Relaxed point defects in Y5As4Te (Immm)

Each is one defect in a periodic cell, named by the atoms that it adds and removes. Nearby atoms may have rearranged, and its site needn't be the most stable one. Unless it was free, the lattice is the bulk crystal's, which may come from another functional.

One Y vacancy (As20Te5Y24), relaxed in r2SCAN+rVV10:
49
Lattice="8.2753 -5.8788 0 -2.0688 2.9394 -10.4031 12.4129 5.8788 0" pbc="T T T"
Te 6.196 5.817 -10.4
As 0.051 2.945 -8.278
As 4.144 2.925 -8.342
As 8.275 2.939 -8.339
As 16.5 2.934 -8.279
As 12.405 2.953 -8.341
Y 4.155 -0.059 -8.125
Y 8.269 -0.053 -8.132
Y 12.408 0.001 -8.104
Y 8.288 5.931 -8.13
Y 12.398 5.937 -8.12
Y 6.205 -2.943 -6.306
Y 2.085 2.93 -6.268
Y 6.21 2.935 -6.284
Y 10.338 2.947 -6.284
Y 14.47 2.949 -6.267
As 2.068 0.002 -6.191
As 6.219 -0.006 -6.188
As 10.347 0.009 -6.178
As 14.47 -0.007 -6.19
As 10.342 5.88 -6.189
As 8.277 -2.941 -4.214
As 4.15 2.946 -4.213
As 8.273 2.93 -4.225
As 12.401 2.945 -4.215
As 16.551 2.937 -4.212
Y 4.149 -0.01 -4.136
Y 8.281 -0.008 -4.119
Y 12.41 0.004 -4.119
Y 16.534 0.009 -4.135
Y 12.415 5.882 -4.097
Y 6.221 -2.998 -2.283
Y 10.331 -2.991 -2.273
Y 6.211 2.938 -2.299
Y 10.351 2.993 -2.271
Y 14.465 2.999 -2.278
As 2.119 0.005 -2.124
As 6.214 -0.014 -2.062
As 10.344 0 -2.064
As 14.476 0.014 -2.061
As 18.569 -0.006 -2.125
Te 8.276 -3.187 0.001
Te 4.138 -2.939 0
Te 12.424 -2.878 -0.003
Y 8.274 -0.146 0
Y 4.078 0.022 0
Y 16.61 -0.022 0
Y 12.414 0.146 0
Te 12.412 3.187 -0.001

One Te vacancy (As20Te4Y25), relaxed in r2SCAN+rVV10:
49
Lattice="8.2753 -5.8788 0 -2.0688 2.9394 -10.4031 12.4129 5.8788 0" pbc="T T T"
Y 6.21 -2.758 -10.402
Y 10.34 2.991 -10.401
As 4.143 2.917 -8.345
As 8.266 2.926 -8.343
As 12.417 2.938 -8.337
As -0.004 2.962 -8.345
As 16.556 2.952 -8.345
Y 4.164 -0.005 -8.124
Y 8.247 0.005 -8.125
Y 12.412 -0.003 -8.103
Y 8.274 5.879 -8.103
Y 12.414 5.881 -8.103
Y 6.208 -2.932 -6.275
Y 2.069 2.939 -6.273
Y 6.197 2.934 -6.266
Y 10.343 2.942 -6.271
Y 14.489 2.938 -6.264
As 2.094 0.001 -6.204
As 6.206 0.002 -6.181
As 10.32 -0.002 -6.206
As 14.481 -0.002 -6.181
As 10.344 5.883 -6.184
As 8.276 -2.941 -4.222
As 4.112 2.939 -4.199
As 8.275 2.936 -4.219
As 12.413 2.942 -4.222
As 16.574 2.941 -4.197
Y 4.138 0.001 -4.13
Y 8.274 -0.007 -4.128
Y 12.405 0.002 -4.139
Y 16.552 -0.003 -4.132
Y 12.422 5.885 -4.137
Y 6.235 -2.945 -2.279
Y 10.318 -2.935 -2.279
Y 6.205 2.937 -2.3
Y 10.345 2.939 -2.3
Y 14.482 2.942 -2.3
As 2.063 0.023 -2.058
As 6.211 -0.022 -2.058
As 10.338 -0.013 -2.058
As 14.478 0.001 -2.066
As 18.628 0.013 -2.06
Te 12.395 -2.918 0
Y 8.271 -0.181 -0.001
Y 16.555 -0.052 -0.002
Y 4.138 0 0
Te 8.272 2.828 -0.001
Te 16.569 2.918 0
Te 12.416 3.051 0.001
